Relaxed structures from a DFT study of one H2O molecule in hydrogenated amorphous silicon nitride (SiN:H) with 20% H (modelled as Si44N62H26)

They can include metastable forms, forms that only their symmetry keeps from distorting, and reference structures, such as a clean host or a free molecule. Many lattices were held, and may come from another functional. Learned potentials proposed many of the starting structures, and made any amorphous part.

A cell of the film with one added H2O (28 H, 62 N, 1 O and 44 Si atoms), relaxed in r2SCAN+rVV10:
135
Lattice="11.0636 -0.2972 -0.3035 -0.2843 11.68 0.162 -0.305 0.1654 11.3436" pbc="T T T"
N 9.342 0.928 0.166
Si 2.924 8.094 0.373
N 4.604 8.721 0.386
N 6.311 4.748 0.592
N 1.024 0.402 0.708
N 1.394 5.24 0.726
N 6.462 0.119 0.815
Si 4.861 1.007 0.922
N 10.388 3.432 0.988
Si 0.96 3.623 0.992
Si 1.733 10.704 1.012
Si 6.764 3.102 1.131
H 9.923 4.325 1.092
H 5.554 5.135 1.161
Si 10.513 8.124 1.228
H 9.161 8.662 1.429
Si 9.585 2.039 1.472
N 3.331 11.519 1.471
H 7.074 9.117 1.675
H 8.979 10.582 1.833
N 2.356 7.455 1.976
N 0.562 9.68 1.996
N 5.499 2.286 2.06
N 1.938 2.714 2.119
N 8.172 2.754 2.129
N 10.641 6.642 2.095
Si 4.939 8.77 2.114
Si 1.151 6.182 2.159
Si 1.193 1.162 2.299
N 6.455 9.423 2.441
H 7.749 5.375 2.481
Si 6.793 11.121 2.482
N 8.456 11.128 2.515
N 10.692 1.227 2.582
H 4.971 7.359 2.596
H 3.763 4.281 3.169
N 3.709 9.502 3.187
Si 3.268 11.206 3.155
N 8.388 5.219 3.266
H 7.84 8.2 3.258
Si 2.421 3.717 3.435
Si 9.508 6.497 3.445
Si 9.823 0.101 3.494
N 1.284 5.054 3.512
N 1.59 11.556 3.487
Si 2.641 8.182 3.567
Si 0.601 10.142 3.639
Si 5.83 1.752 3.712
Si 8.474 3.552 3.711
N 6.747 0.258 3.793
N 4.276 0.757 3.844
N 8.685 7.951 3.78
N 10.291 10.342 4.149
H 3.27 7.163 4.431
N 1.245 8.761 4.445
N 7.225 2.794 4.596
N 10.035 3.462 4.586
N 10.556 6.228 4.771
Si 9.141 9.222 4.819
N 2.375 2.753 4.87
Si 0.229 5.006 4.931
H 5.081 5.937 4.851
N 9.228 0.781 4.954
Si 3.584 1.541 5.136
Si 7.684 -0.005 5.244
H 6.906 9.423 5.238
H 4.88 3.508 5.325
N 5.03 2.481 5.367
N 7.736 9.988 5.425
O 4.956 5.348 5.607
Si 9.982 2.149 5.749
Si 0.31 7.913 5.668
N 10.135 8.597 6.064
Si 6.611 2.366 6.169
H 4.369 5.818 6.23
N 1.265 4.839 6.315
Si 1.844 3.245 6.444
H -0.086 11.54 6.473
N 3.293 0.63 6.551
N 6.864 0.633 6.661
H 2.563 11.395 6.69
N 0.475 2.284 6.873
H 9.033 2.455 6.851
N 1.384 7.505 6.895
H 1.823 9.987 6.853
H 6.803 3.304 7.275
N 3.269 3.173 7.475
Si 10.161 9.564 7.49
N -0.239 11.423 7.475
Si 1.558 5.971 7.565
H 7.867 9.181 7.642
Si 1.701 8.894 7.828
Si 3.528 1.499 7.99
N 3.281 5.979 8.023
Si 0.553 1.142 8.185
N 8.612 9.52 8.244
H 4.742 9.731 8.236
Si 6.325 0.063 8.33
Si 3.698 4.419 8.591
N 3.178 8.712 8.637
H 9.514 1.07 8.749
N 5.16 1.38 8.655
N 0.315 9.17 8.799
N 5.434 10.096 8.893
N 2.127 1.327 9.028
N 10.468 1.107 9.121
N 0.679 5.759 9.055
H -0.198 6.275 9.088
Si 3.657 7.168 9.23
N 5.275 4.247 9.26
H 3.166 9.43 9.374
N 7.599 0.026 9.537
N 5.297 7.148 9.789
Si 8.225 10.156 9.78
Si 5.336 2.614 9.911
N 2.67 4.215 9.931
H 7.453 5.654 9.888
H 0.141 2.945 10.22
Si 6.024 5.532 10.236
Si 2.38 2.54 10.318
Si 5.542 8.88 10.321
Si 0.039 9.414 10.432
Si 1.7 5.542 10.467
N 9.838 10.354 10.456
N 2.64 6.966 10.608
Si 10.407 0.359 10.704
H 10.565 6.834 10.749
N 7.187 9.131 10.756
N 3.975 2.133 10.94
N 6.726 2.504 10.889
N 10.371 7.812 10.927
Si 7.393 0.9 11.032
N 0.84 2.875 10.966
H 7.685 8.311 11.107
N 1.65 9.675 11.14

A cell of the film with one added H2O (28 H, 62 N, 1 O and 44 Si atoms), relaxed in r2SCAN+rVV10:
135
Lattice="11.0636 -0.2972 -0.3035 -0.2843 11.68 0.162 -0.305 0.1654 11.3436" pbc="T T T"
N 9.362 0.953 0.113
Si 2.94 8.112 0.323
N 4.62 8.744 0.335
N 6.33 4.77 0.542
N 1.041 0.42 0.658
N 1.41 5.257 0.667
N 6.483 0.139 0.76
H 9.922 4.31 0.845
Si 4.881 1.025 0.867
Si 0.993 3.638 0.937
N 10.433 3.449 0.991
Si 1.749 10.723 0.962
Si 6.78 3.123 1.077
H 5.57 5.155 1.11
Si 10.526 8.139 1.175
Si 9.609 2.056 1.427
H 9.173 8.678 1.374
N 3.35 11.539 1.419
H 7.089 9.139 1.612
H 9.002 10.603 1.777
N 2.368 7.47 1.927
N 0.574 9.696 1.944
N 5.52 2.303 2.006
N 10.645 6.653 2.041
N 1.961 2.731 2.069
N 8.194 2.782 2.071
Si 1.161 6.196 2.103
Si 4.957 8.788 2.061
Si 1.214 1.179 2.248
H 7.77 5.382 2.427
N 6.476 9.441 2.385
Si 6.815 11.139 2.426
N 10.715 1.243 2.534
H 4.99 7.377 2.543
N 8.478 11.149 2.46
H 3.782 4.305 3.121
N 3.727 9.518 3.136
Si 3.288 11.223 3.103
H 7.859 8.228 3.201
N 8.364 5.248 3.253
Si 9.845 0.116 3.442
Si 2.44 3.74 3.381
Si 9.519 6.515 3.395
N 1.609 11.57 3.432
N 1.306 5.078 3.462
Si 2.659 8.196 3.514
Si 0.62 10.156 3.586
N 6.769 0.274 3.737
Si 5.851 1.765 3.656
Si 8.502 3.563 3.655
N 8.698 7.971 3.73
N 4.296 0.774 3.791
N 10.311 10.357 4.097
H 3.296 7.179 4.383
N 1.263 8.775 4.393
N 7.257 2.808 4.543
N 10.059 3.481 4.53
H 6.346 5.477 4.647
N 10.568 6.247 4.72
N 2.396 2.777 4.817
Si 9.159 9.24 4.768
N 9.25 0.798 4.902
Si 0.251 5.028 4.879
H 4.95 6.109 4.931
Si 3.608 1.569 5.079
Si 7.705 0.014 5.19
H 4.952 3.534 5.201
O 5.522 5.359 5.15
H 6.923 9.442 5.189
N 5.059 2.506 5.298
N 7.753 10.008 5.372
Si 0.326 7.931 5.618
Si 10.006 2.167 5.695
N 10.15 8.616 6.013
Si 6.636 2.383 6.114
N 1.285 4.863 6.261
Si 1.867 3.271 6.391
H -0.065 11.562 6.421
N 3.324 0.657 6.494
N 6.883 0.653 6.606
H 2.612 11.415 6.632
N 0.498 2.305 6.82
H 9.057 2.474 6.796
N 1.399 7.529 6.846
H 1.841 10.013 6.802
H 6.823 3.326 7.216
N 3.296 3.2 7.415
Si 10.178 9.586 7.438
N -0.222 11.446 7.423
Si 1.588 5.996 7.513
H 7.884 9.201 7.591
Si 1.72 8.918 7.777
Si 3.554 1.527 7.933
N 3.294 6.009 7.982
Si 0.579 1.163 8.131
N 8.628 9.545 8.191
H 4.75 9.76 8.192
Si 6.344 0.086 8.279
Si 3.73 4.454 8.524
N 5.186 1.408 8.598
N 3.193 8.74 8.594
H 9.54 1.095 8.698
N 0.333 9.196 8.747
N 5.45 10.122 8.843
N 2.153 1.352 8.97
N 0.701 5.773 8.999
H -0.19 6.263 9.032
N 10.493 1.128 9.072
N 5.305 4.273 9.203
Si 3.674 7.191 9.176
H 3.167 9.452 9.337
N 7.62 0.051 9.484
N 5.315 7.173 9.741
Si 8.241 10.178 9.727
H 7.476 5.686 9.847
Si 5.361 2.641 9.856
N 2.707 4.237 9.875
H 0.162 2.927 10.171
Si 6.043 5.56 10.184
Si 2.411 2.567 10.258
Si 5.557 8.903 10.269
Si 1.726 5.559 10.407
Si 0.056 9.434 10.381
N 9.854 10.373 10.405
N 2.658 6.988 10.558
Si 10.424 0.375 10.654
N 7.203 9.155 10.704
N 6.75 2.529 10.836
N 4.002 2.152 10.884
N 0.875 2.898 10.908
N 10.387 7.83 10.874
Si 7.414 0.923 10.978
H -0.463 7.154 10.996
H 7.7 8.333 11.05
N 1.666 9.695 11.091

A cell of the film with one added H2O (28 H, 62 N, 1 O and 44 Si atoms), relaxed in r2SCAN+rVV10:
135
Lattice="11.0636 -0.2972 -0.3035 -0.2843 11.68 0.162 -0.305 0.1654 11.3436" pbc="T T T"
H 7.903 8.233 -0.049
N 9.332 0.917 0.187
Si 2.904 8.093 0.391
N 4.581 8.732 0.393
N 6.214 4.686 0.576
N 1.012 0.399 0.731
N 6.461 0.124 0.824
N 1.393 5.237 0.752
Si 4.857 0.996 0.93
N 10.379 3.426 0.989
Si 0.956 3.623 1.008
H 5.333 4.922 1.048
Si 1.721 10.699 1.032
Si 6.758 3.066 1.142
H 9.925 4.323 1.111
H 7.119 6.02 1.083
Si 10.507 8.123 1.258
O 7.391 6.923 1.408
Si 9.578 2.037 1.486
H 9.193 8.728 1.464
N 3.323 11.521 1.49
H 7.034 9.152 1.655
H 8.974 10.574 1.859
H 6.65 7.147 1.998
N 2.348 7.453 2.001
N 0.574 9.676 2.023
N 5.491 2.271 2.075
N 1.934 2.714 2.141
N 8.167 2.764 2.149
N 10.625 6.63 2.118
Si 4.908 8.813 2.115
Si 1.139 6.183 2.182
Si 1.184 1.163 2.319
N 6.433 9.445 2.44
Si 6.79 11.129 2.493
N 8.453 11.126 2.538
N 10.683 1.231 2.6
H 4.959 7.394 2.597
H 7.565 5.452 2.865
H 3.753 4.28 3.235
H 7.933 8.263 3.203
N 3.692 9.511 3.207
Si 3.256 11.212 3.175
N 8.366 5.203 3.437
Si 9.82 0.101 3.513
Si 2.399 3.713 3.462
N 1.268 5.048 3.533
Si 9.49 6.494 3.468
N 1.584 11.566 3.513
Si 2.639 8.175 3.596
Si 5.821 1.736 3.726
Si 0.602 10.143 3.664
N 6.739 0.251 3.806
Si 8.472 3.529 3.758
N 8.701 7.965 3.804
N 4.269 0.76 3.869
N 10.294 10.349 4.176
H 3.284 7.162 4.454
N 1.244 8.763 4.471
N 7.197 2.777 4.616
N 10.042 3.438 4.61
N 10.556 6.23 4.79
Si 9.147 9.226 4.847
N 2.357 2.747 4.896
N 9.216 0.78 4.971
Si 0.218 5.005 4.957
Si 3.558 1.53 5.158
Si 7.676 -0.014 5.256
H 4.841 3.481 5.318
H 6.911 9.409 5.256
N 5.007 2.475 5.408
N 7.733 9.985 5.443
Si 0.307 7.91 5.688
Si 9.98 2.134 5.777
N 10.134 8.598 6.089
Si 6.601 2.344 6.193
N 1.252 4.835 6.337
Si 1.825 3.243 6.471
H -0.092 11.536 6.509
N 3.278 0.621 6.573
N 6.847 0.622 6.669
H 2.554 11.383 6.719
N 0.466 2.275 6.905
H 9.023 2.441 6.873
N 1.373 7.503 6.919
H 1.803 9.988 6.876
H 6.802 3.298 7.285
N 3.251 3.172 7.494
Si 10.151 9.557 7.517
N -0.255 11.422 7.509
Si 1.553 5.97 7.586
H 7.857 9.16 7.663
Si 1.688 8.892 7.85
Si 3.518 1.496 8.009
N 3.258 5.977 8.055
Si 0.548 1.136 8.218
H 4.726 9.73 8.247
Si 6.316 0.052 8.343
N 8.599 9.511 8.261
Si 3.686 4.424 8.601
N 5.156 1.377 8.659
N 3.164 8.718 8.661
H 9.512 1.089 8.785
N 0.303 9.163 8.822
N 5.423 10.091 8.901
N 2.124 1.327 9.053
N 0.676 5.735 9.074
H -0.244 6.168 9.107
N 10.466 1.113 9.158
N 5.278 4.235 9.234
Si 3.635 7.169 9.243
H 3.144 9.429 9.404
N 7.599 0.031 9.535
N 5.277 7.141 9.799
Si 8.212 10.147 9.795
Si 5.34 2.608 9.914
N 2.699 4.219 9.974
H 7.434 5.643 9.973
Si 5.984 5.525 10.214
Si 2.389 2.545 10.34
H 0.127 2.862 10.258
Si 5.531 8.881 10.338
Si 1.695 5.534 10.488
Si 0.028 9.406 10.454
N 9.827 10.347 10.469
N 2.623 6.968 10.627
Si 10.393 0.34 10.73
H 10.524 6.828 10.768
N 7.163 9.162 10.772
N 3.986 2.127 10.95
N 6.733 2.496 10.893
Si 7.391 0.89 11.033
N 0.855 2.884 10.982
N 10.375 7.809 10.962
N 1.638 9.678 11.156
